Relaxed structures: amorphous Bi39Hf31Te30 oxide

A learned potential made each cell by melting and quenching, and DFT then relaxed it at 0 K.

A cell of the glass, with its volume free (Bi14Hf11O65Te11), relaxed in r2SCAN+rVV10:
101
Lattice="11.6878 0 0 0 11.6878 0 0 0 11.6878" pbc="T T T"
Hf 9.108 10.336 0.05
Bi 3.287 4.646 0.113
O 3.886 2.043 0.168
O 5.645 6.271 0.6
O 0.789 10.173 0.578
Te 5.161 0.733 0.681
Te 2.319 8.644 0.775
O 0.899 1.228 0.867
O 8.862 5.669 1.014
O 0.832 7.522 0.96
O 9.888 8.624 1.325
O 3.573 11.376 1.252
O 7.637 10.394 1.374
O 10.241 11.436 1.475
O 3.188 6.923 1.616
O 8.243 3.108 1.874
Te 0.371 11.475 1.908
O 5.004 9.073 2.351
Te 9.017 4.644 2.6
O 2.177 9.254 2.64
Bi 4.966 6.441 2.835
Hf 6.796 9.642 3.055
Hf 3.771 10.585 3.124
Te 9.953 8.674 3.214
O 8.183 8.11 3.327
Bi 7.765 1.184 3.441
Bi 1.519 7.16 3.54
O 5.616 11.333 3.488
O 7.499 5.156 3.595
O 10.677 7.005 3.617
O 2.734 0.584 3.73
O 0.458 2.157 4.151
O 8.015 10.859 4.362
O 3.515 7.189 4.589
O 9.101 2.196 4.843
O 6.221 8.865 4.936
O 3.681 9.867 5.113
Te 1.799 1.281 5.2
O 6.568 1.623 5.215
O 1.196 5.531 5.192
O 0.94 8.511 5.209
O 0.715 11.403 5.273
Bi 3.39 4.95 5.352
O 3.175 2.61 5.555
Te 10.917 3.078 5.635
Bi 7.695 6.356 5.649
Bi 6.094 11.112 5.841
O 5.583 6.285 6.043
Hf 4.713 8.202 6.026
Hf 1.909 9.97 6.151
Bi 11.601 6.706 6.462
O 2.845 0.365 6.569
O 0.795 2.333 6.615
Hf 7.816 2.381 6.652
O 8.101 4.373 6.679
Te 9.632 10.844 6.672
O 7.971 0.041 6.982
O 9.983 2.191 7.094
O 10.824 4.797 7.136
O 3.013 8.57 7.31
O 9.151 9.159 7.341
Hf 3.962 1.996 7.487
O 5.831 2.948 7.466
O 5.637 9.236 7.544
O 8.114 6.662 7.787
O 3.483 4.115 7.855
O 1.385 6.332 7.944
O 0.919 10.283 7.855
O 5.112 0.385 8.056
O 10.234 11.43 8.338
Bi 5.623 4.885 8.417
Hf 9.249 4.917 8.515
O 8.156 2.06 8.66
Bi 1.477 3.913 8.846
O 2.758 1.949 9.05
Te 2.75 7.165 8.972
Bi 4.281 10.173 9.033
Hf 8.605 8.166 9.125
Hf 10.067 1.662 9.278
O 9.979 6.559 9.414
Bi 7.085 0.364 9.595
O 10.379 3.586 9.611
O 7.555 4.451 9.582
Te 0.52 10.641 9.636
O 0.297 0.936 9.794
O 1.724 8.407 9.892
O 7.744 9.762 10.203
O 2.292 11.13 10.165
O 2.233 5.725 10.257
O 7.231 7.115 10.252
O 4.907 4.302 10.423
O 4.688 8.292 10.472
O 10.009 8.788 10.579
O 9.172 0.438 10.699
O 5.212 11.284 10.857
Hf 2.158 1.379 10.968
O 1.699 3.356 10.995
O 6.511 1.848 11.163
Bi 6.863 4.024 11.53
Bi 10.621 6.951 11.597
Te 6.185 7.962 11.553

A cell of the glass, with its volume free (Bi14Hf11O65Te11), relaxed in r2SCAN+rVV10:
101
Lattice="11.6332 0 0 0 11.6332 0 0 0 11.6332" pbc="T T T"
O 2.313 1.445 0.28
O 2.756 6.371 0.438
Hf 0.259 1.269 0.512
Hf 7.137 6.337 0.553
O 6.355 8.265 0.681
Bi 1.778 9.349 0.718
O 5.193 2.305 0.977
O 9.173 5.675 0.972
O 10.051 2.006 1.053
O 3.793 11.134 1.181
Hf 8.363 0.887 1.328
O 6.631 4.418 1.404
Hf 5.319 9.822 1.466
O 0.958 11.187 1.587
O 3.756 8.529 1.828
Te 3.83 6.489 1.99
O 6.778 11.259 2.048
O 3.689 4.354 2.133
Hf 2.656 0.774 2.257
O 9.584 11.147 2.288
O 0.906 1.934 2.464
Te 5.157 3.286 2.611
O 7.466 6.671 2.65
O 0.751 8.862 2.745
O 0.099 4.751 2.931
Te 8.962 5.518 2.859
Bi 8.797 9.318 3.132
O 8.095 1.738 3.214
O 3.928 1.893 3.307
O 2.498 6.606 3.269
O 10.011 6.994 3.345
O 5.121 10.221 3.588
Te 0.454 10.376 3.843
O 2.402 11.029 3.816
Te 0.906 3.361 3.933
Te 6.212 0.118 3.964
Bi 0.513 6.653 4.133
Bi 9.514 0.892 4.546
O 10.926 2.631 4.623
O 10.248 9.504 4.586
O 7.708 10.742 4.581
Bi 3.459 9.28 5.038
O 1.058 9.353 5.37
O 0.745 4.733 5.476
Te 7.33 3.65 5.722
O 5.477 8.44 5.737
O 8.844 4.73 5.81
O 3.454 5.703 5.868
O 5.533 11.453 5.976
O 8.219 1.973 6.106
O 5.243 2.407 6.372
Te 3.944 0.887 6.473
Te 4.973 6.591 6.68
O 3.292 10.517 6.84
O 0.817 6.993 6.882
Bi 11.245 8.686 7
O 11.31 0.976 7.086
Bi 10.44 3.013 7.131
Hf 1.852 5.262 7.095
Bi 6.711 9.666 7.055
O 3.587 7.744 7.357
O 2.946 3.524 7.506
O 6.787 4.197 7.471
Hf 4.894 3.416 8.143
O 0.38 3.995 8.122
O 6.565 7.552 8.174
O 1.04 9.857 8.192
O 4.034 1.194 8.323
O 4.68 5.542 8.376
O 5.226 9.91 8.558
O 10.245 10.763 8.567
Te 0.316 0.002 8.705
Hf 3.21 9.292 8.658
Bi 8.083 6.142 8.788
O 10.665 7.653 9.071
O 9.46 2.495 9.179
O 7.798 9.817 9.215
O 2.028 5.332 9.315
Bi 7.836 1.099 9.462
O 6.096 2.455 9.504
Bi 1.878 3.152 9.518
O 1.923 7.795 9.803
O 4.379 8.033 9.997
Hf 6.261 8.826 10.143
O 4.122 3.87 10.176
Hf 3.701 6.148 10.199
O 2.792 10.563 10.172
Te 0.3 6.949 10.311
O 7.537 4.857 10.443
Bi 9.618 9.788 10.423
O 7.856 7.422 10.523
O 11.455 11.489 10.707
Bi 4.087 0.465 10.784
O 0.165 2.9 10.94
Bi 9.674 3.573 11.136
Hf 5.957 3.661 11.185
O 5.665 10.476 11.194
O 8.573 11.516 11.2
O 5.35 5.782 11.347
O 7.737 2.288 11.438
O 11.561 8.257 11.619

A cell of the glass, with its volume free (Bi14Hf11O63Te10), relaxed in r2SCAN+rVV10:
98
Lattice="11.3455 0 0 0 11.3455 0 0 0 11.3455" pbc="T T T"
Te 8.749 4.761 0.095
O 3.002 5.982 0.121
O 5.842 1.144 0.262
Bi 8.334 0.666 0.367
Bi 2.262 8.017 0.372
O 1.018 10.293 0.466
O 7.96 3.137 0.642
Bi 3.873 0.03 0.693
O 4.029 3.019 1.283
Te 6.656 8.757 1.311
O 8.057 10.013 1.434
O 1.91 1.216 1.592
O 8.145 5.663 1.637
Te 4.136 5.465 1.694
O 10.049 7.768 1.868
O 5.341 9.965 1.906
O 10.534 1.132 1.992
Bi 5.98 2.454 2.071
Te 1.044 10.97 2.271
Te 10.355 2.944 2.465
O 4.169 7.181 2.491
O 2.547 4.838 2.625
O 2.815 10.217 2.553
O 4.42 0.917 2.724
Te 9.201 6.798 3.161
Bi 2.85 2.482 3.27
O 5.291 4.341 3.262
O 1.258 6.982 3.34
O 0.529 3.197 3.582
O 10.369 5.345 3.603
O 9.077 2.52 3.763
Hf 4.629 10.512 3.913
O 6.427 0.478 4.245
O 6.03 8.99 4.243
Bi 8.563 0.061 4.258
O 1.662 0.653 4.383
Hf 1.071 5.142 4.375
O 10.1 8.045 4.574
Te 0.63 8.356 4.604
Bi 3.573 7.164 4.789
O 3.332 9.298 5.003
Hf 5.272 4.503 5.224
O 10.698 10.783 5.222
O 4.404 2.591 5.334
O 2.996 4.73 5.251
O 5.64 6.538 5.314
O 6.779 3.291 5.7
O 0.88 6.771 5.706
O 8.249 9.763 5.684
O 4.473 0.013 5.796
Te 6.848 8.218 5.765
Te 0.451 0.897 5.859
Bi 8.93 3.559 5.988
Hf 6 1.333 6.092
O 8.345 1.296 6.125
O 0.435 4.213 6.216
O 0.644 9.085 6.687
Hf 9.941 9.556 6.946
O 5.679 9.13 6.957
O 1.775 0.418 7.138
Bi 3.138 3.275 7.062
O 3.158 7.464 7.12
Bi 3.439 9.934 7.145
O 4.803 4.742 7.288
O 9.72 7.596 7.336
O 7.771 4.969 7.479
O 10.566 0.158 7.649
O 6.614 0.261 7.711
O 9.788 2.74 7.839
O 5.08 2.294 7.857
Bi 0.802 7.37 8.051
Hf 0.078 3.923 8.159
Hf 8.613 0.864 8.34
O 8.557 10.053 8.292
O 7.006 7.628 8.459
Hf 6.305 4.006 8.631
O 2.22 4.897 8.627
Hf 8.625 6.48 8.564
O 10.415 5.405 8.871
Bi 3.865 6.432 8.872
Hf 6.643 9.569 8.889
O 7.31 2.364 9.105
O 11.021 9.103 9.213
O 4.816 10.532 9.181
O 0.9 2.488 9.294
Bi 0.55 0.349 9.41
Hf 5.537 1.056 9.465
O 2.556 8.081 9.596
O 4.836 4.034 9.984
O 7.343 11.296 9.984
O 9.824 0.791 10.096
O 3.557 1.421 10.101
O 7.481 5.169 10.086
O 9.059 7.324 10.438
Bi 2.896 3.377 10.661
O 6.23 8.854 10.852
Te 10.32 8.611 10.977
O 0.336 7.322 11.151

A cell of the glass, with its volume free (Bi14Hf11O65Te11), relaxed in r2SCAN+rVV10:
101
Lattice="11.5854 0 0 0 11.5854 0 0 0 11.5854" pbc="T T T"
O 10.377 0.884 0.025
O 5.362 5.887 0.033
Te 4.595 4.077 0.204
O 10.656 10.032 0.233
Te 11.33 8.245 0.279
Hf 8.749 11.019 0.39
O 6.517 11.051 0.367
O 3.422 2.277 0.486
O 9.609 7.375 0.57
Bi 7.967 5.49 0.766
Hf 0.618 11.539 0.838
O 0.784 2.487 0.876
O 1.437 9.75 0.958
O 2.993 7.309 1.063
O 7.24 3.427 1.204
Bi 10.369 2.499 1.898
O 8.269 0.904 1.968
O 4.161 4.387 2.016
O 8.659 9.908 2.08
O 0.093 7.926 2.162
O 2.108 0.469 2.267
Te 6.756 1.99 2.31
O 10.852 0.312 2.412
Hf 2.192 8.536 2.364
Bi 2.338 2.572 2.486
O 9.292 5.009 2.478
O 7.071 6.287 2.487
Bi 6.057 9.906 2.818
O 3.794 9.602 2.855
Bi 9.653 7.371 3.095
Bi 4.897 6.404 3.265
O 5.052 0.152 3.635
O 0.208 2.873 3.566
Hf 9.445 10.955 3.639
O 7.643 2.676 3.818
Hf 7.804 4.817 4.039
Hf 2.978 11.171 3.988
O 1.99 7.414 4.099
O 1.457 9.881 4.094
O 5.896 4.911 4.348
O 5.83 8.295 4.321
O 10.339 9.334 4.393
O 7.545 10.821 4.424
O 11.206 6.542 4.519
Bi 1.796 5.358 4.661
O 2.187 1.352 4.891
O 8.554 6.493 4.919
O 10.019 0.875 4.963
Hf 0.474 8.398 5.172
O 3.757 5.915 5.263
Hf 0.136 1.947 5.373
Bi 5.869 0.201 5.785
O 3.803 10.889 5.84
O 8.118 4.269 5.966
Bi 7.475 8.415 5.961
O 4.304 2.834 6.14
Bi 8.554 2.241 6.44
O 10.498 3.136 6.428
Bi 10.161 5.658 6.436
Bi 4.215 8.648 6.514
O 1.596 3.154 6.608
O 1.004 5.64 6.613
Bi 5.274 5.043 6.749
O 6.049 9.889 6.704
O 0.423 0.466 6.809
O 10.814 7.841 6.844
O 1.63 8.718 6.835
Te 2.966 1.806 6.874
O 5.996 7.201 6.957
Te 10.574 10.868 7.165
O 9.411 0.48 7.992
O 3.575 5.619 8.046
O 8.395 8.77 8.038
O 5.886 1.2 8.067
Hf 1.927 4.678 8.185
Hf 0.474 8.142 8.39
O 4.103 9.348 8.613
O 8.232 2.768 8.718
O 11.423 10.132 8.653
O 2.816 2.74 8.8
O 9.867 5.282 8.838
O 5.791 4.027 8.878
O 0.887 6.223 9.206
Te 2.708 10.526 9.267
Te 6.409 2.372 9.413
O 0.577 3.729 9.684
O 10.395 7.93 9.719
Te 8.507 7.965 9.674
Te 9.748 1.876 9.892
O 1.833 8.97 9.864
Te 10.992 5.134 10.282
Te 5.819 10.272 10.363
O 8.224 0.968 10.534
O 1.508 0.534 10.646
O 8.218 9.588 10.593
Hf 2.011 2.491 10.679
Bi 3.85 7.149 10.723
O 3.955 10.884 10.714
O 2.938 4.565 10.937
O 9.779 3.551 11.039
O 5.525 8.582 11.121

A cell of the glass, with its volume free (Bi14Hf11O65Te11), relaxed in r2SCAN+rVV10:
101
Lattice="11.5189 0 0 0 11.5189 0 0 0 11.5189" pbc="T T T"
Te 11.342 10.925 0.267
O 9.639 2.791 0.444
O 11.294 9.027 0.355
Te 2.45 3.984 0.659
O 8.852 6.249 0.696
Bi 1.678 7.849 0.907
O 7.682 9.771 1.021
Bi 6.688 5.832 1.121
O 7.473 0.975 1.192
O 7.049 3.531 1.198
O 0.591 4.02 1.177
O 11.354 6.653 1.296
O 1.634 10.512 1.295
O 5.492 7.815 1.45
Te 5.737 9.678 1.38
Te 3.06 0.402 1.492
O 10.245 11.287 1.749
O 2.277 5.729 1.768
O 4.555 1.814 2.013
Bi 9.576 7.798 2.022
O 1.801 1.601 2.179
Hf 6.368 2.063 2.51
Bi 10.815 2.376 2.579
Hf 8.35 11.152 2.569
O 10.072 4.436 2.806
Hf 0.508 5.447 2.898
O 7.663 6.796 2.897
O 5.479 5.302 2.993
O 1.46 7.998 3.076
O 6.6 9.422 3.302
O 3.388 11.295 3.286
O 8.896 1.413 3.526
O 4.11 8.586 3.549
O 6.702 0.398 3.735
O 10.498 6.782 3.788
Hf 5.832 7.299 3.804
O 0.772 3.614 3.928
O 9.344 9.986 3.924
O 0.028 0.567 4.237
O 6.661 2.998 4.313
Bi 2.156 1.136 4.542
Bi 8.944 5.191 4.487
O 1.626 6.057 4.608
Te 2.654 7.81 4.578
O 3.434 3.4 4.726
Bi 5.233 10.435 4.746
Hf 5.172 4.314 4.836
O 4.133 6.525 4.92
Te 10.79 10.559 5.076
Hf 7.959 1.556 5.376
O 6.444 5.858 5.369
O 9.238 3.195 5.518
O 5.972 8.406 5.585
Bi 1.705 4.173 5.819
O 10.818 5.336 5.862
Te 11.189 7.199 5.863
O 2.285 10.975 5.924
O 9.485 0.049 6.006
O 6.633 0.176 6.32
O 9.425 7.58 6.294
O 5.702 3.087 6.708
Bi 7.873 9.139 6.808
O 0.061 2.646 6.931
O 4.068 5.03 6.9
Hf 5.374 6.743 6.917
O 11.434 9.867 7.355
O 8.554 1.934 7.458
Te 9.884 3.371 7.453
O 3.972 7.97 7.533
O 0.449 6.979 7.721
O 7.198 7.31 7.681
Hf 1.803 10.552 7.824
O 2.858 2.861 7.894
Te 4.708 3.729 8.17
Bi 5.844 0.385 8.311
O 6.302 9.801 8.514
O 3.811 10.83 8.45
Bi 9.776 0.262 8.588
O 5.861 5.447 8.588
O 8.908 9.318 8.698
O 0.983 0.502 8.814
O 0.678 4.523 8.929
Hf 1.156 2.468 8.983
Te 1.829 5.984 9.095
O 10.478 2.416 9.197
Bi 11.002 8.406 9.172
O 1.903 9.081 9.234
Hf 7.673 6.323 9.366
O 9.656 6.508 9.41
Bi 4.164 8.957 9.385
O 7.723 0.243 9.482
Hf 7.679 9.826 10.288
O 8.072 4.455 10.359
O 0.753 6.752 10.423
O 7.186 7.809 10.489
O 2.858 5.14 10.633
O 9.686 10.665 10.689
O 1.869 2.622 10.817
O 5.704 10.143 11.009
Bi 10.384 5.167 11.109
Te 7.954 2.645 11.232

A cell of the glass, with its volume free (Bi14Hf11O65Te11), relaxed in r2SCAN+rVV10:
101
Lattice="11.6876 0 0 0 11.6876 0 0 0 11.6876" pbc="T T T"
Te 4.253 6.702 0.026
Hf 0.895 7.8 0.068
O 5.465 2.138 0.332
O 6.052 6.378 0.292
O 9.876 10.808 0.336
Te 0.318 11.441 0.368
O 7.883 4.474 0.669
O 0.672 9.712 0.966
O 6.932 11.203 1.049
O 11.014 7.123 1.319
O 4.33 0.046 1.542
O 2.815 2.144 1.598
O 10.457 3.939 1.631
O 1.921 7.003 1.599
O 8.221 1.584 1.667
Bi 8.888 7.177 1.704
Te 3.79 9.915 1.818
Hf 6.133 1.257 1.943
Hf 8.763 11.325 1.917
Bi 2.474 4.127 2.106
O 5.399 8.988 2.08
Hf 8.57 3.558 2.361
O 8.323 9.285 2.492
O 6.638 3.075 2.882
O 10.343 0.369 2.974
Bi 0.376 6.455 3.136
O 4.112 4.562 3.339
O 8.361 5.357 3.326
O 10.039 7.386 3.703
O 3.779 10.335 3.717
O 4.993 1.417 3.758
O 7.429 11.517 3.8
Bi 2.922 0.705 3.942
Te 11.285 9.572 3.922
O 1.5 3.406 3.995
O 0.984 8.303 4.023
Bi 6.836 9.468 4.061
O 9.284 2.675 4.176
Te 10.683 1.459 4.49
Bi 5.34 3.42 4.521
O 0.728 10.99 4.467
Bi 8.91 6.323 5.179
O 3.368 2.345 5.58
O 10.883 5.524 5.564
O 8.207 8.524 5.568
O 9.668 0.385 5.708
O 10.752 9.431 5.735
Bi 7.459 0.961 5.821
Te 2.087 3.819 5.825
O 2.889 11.576 6.032
Bi 3.787 9.415 6.232
O 0.432 3.043 6.39
O 7.297 10.729 6.765
O 5.362 0.814 6.886
Bi 0.625 10.946 6.905
O 3.952 7.274 7.023
O 1.851 9.219 6.97
Hf 9.137 9.696 7.062
Te 11.041 4.735 7.351
O 1.109 5.443 7.4
Hf 3.521 1.194 7.506
O 2.553 2.93 7.83
O 5.018 4.876 7.992
Te 5.361 6.665 8.103
O 10.421 6.452 8.157
O 11.093 9.53 8.186
O 4.544 9.982 8.236
O 7.365 1.355 8.316
O 10.078 2.128 8.395
Bi 0.776 7.734 8.529
Hf 6.095 11.387 8.535
O 2.173 11.661 8.486
O 8.768 8.517 8.615
O 9.33 11.185 8.555
Bi 0.49 1.929 9.258
Bi 2.537 4.65 9.431
O 4.471 0.64 9.512
O 0.346 4.081 9.451
Te 8.793 1.46 9.556
O 7.533 5.871 9.769
Hf 9.288 6.871 9.826
O 4.358 6.986 9.758
Hf 3.143 10.394 9.816
O 8.169 3.3 9.932
Hf 9.86 9.878 10.034
O 7.214 10.578 9.957
O 1.923 8.93 10.217
O 11.563 11.18 10.246
O 11.027 8.115 10.296
O 2.433 2.696 10.53
O 1.411 6.358 10.482
Te 6.861 4.398 10.803
O 10.056 5.345 10.918
O 11.001 2.352 11.144
O 8.767 8.316 11.234
O 4.458 9.894 11.269
O 2.264 11.597 11.341
Hf 3.623 1.498 11.564
Te 11.359 4.181 11.621
Bi 6.587 9.374 11.619
O 3.706 4.917 11.66
